LaBiSc2O6 (Imm2)

LaBiSc2O6 was built from LaBiAl2O6 (Cm; itself a constructed crystal) by replacing Al by Sc.

Structure relaxed by r2SCAN in our DFT code. Also run on that structure: the hybrid HSE06 (our DFT code) and the hybrid RS-DDH+SOC (our DFT code). Relaxed separately: PBEsol (our DFT code).

Computing times, on virtual CPUs of a shared AMD EPYC server
Method | k-points | One run
r2SCAN (our DFT code) | 7×7×7 | 95 s on 1 CPU
PBEsol (our DFT code) | 7×7×7 | 54 s on 1 CPU
SCAN (VASP) | 7×7×7 | not given
TASK (VASP) | 7×7×7 | not given
HSE06 (our DFT code) | 4×4×4 | 71 s on 1 CPU
RS-DDH+SOC (our DFT code) | 4×4×4 | 3 min on 4 CPUs
One run is the wall time to compute the 10-atom cell from scratch, at fixed geometry with those k-points, plus any analysis of its bands, orbitals and charges, which differs between methods. One run of RS-DDH+SOC (our DFT code) leaves out the run for its permittivity.

RS-DDH is a range-separated dielectric-dependent hybrid on PBE, with a quarter of exact exchange within the Thomas-Fermi range and a share 1/ε∞ beyond it. By the cell's electronic permittivity in r2SCAN, 1/ε∞ is 18.8%.

The crystal is orthorhombic, Imm2 (No. 44), with a = 5.695 Å, b = 8.069 Å, c = 5.778 Å. Its sites are O 2a (0, 0, 0.390), 2b (1/2, 0, 0.098), 8e (0.243, 0.315, 0.244); Sc 4d (0, 0.249, 0.505); La 2a (0, 0, 0.995); Bi 2b (0, 1/2, 0.051). La has 5 O at 2.28 to 2.55 Å; Sc has 6 O at 2.08 to 2.12 Å; Bi has 5 O at 2.32 to 2.62 Å.

Property | Method and value
Band gap (eV) | r2SCAN gives 3.45, HSE06 gives 4.14, PBEsol gives 2.89, RS-DDH+SOC gives 3.91
Formation energy (eV/atom) | r2SCAN gives −3.163, PBEsol gives −2.989
Volume per atom (Å³) | r2SCAN gives 13.28, PBEsol gives 13.03
Harmonic-mean hole mass (m_e) | PBEsol gives 2.52
Mean electronic permittivity | r2SCAN gives 5.31, PBEsol gives 5.94
Highest TO phonon at Γ (cm⁻¹) | r2SCAN gives 684, PBEsol gives 676

In r2SCAN the gap is indirect; the valence edge is mainly O p.

At 0 K, r2SCAN finds a vibration that is very soft or unstable.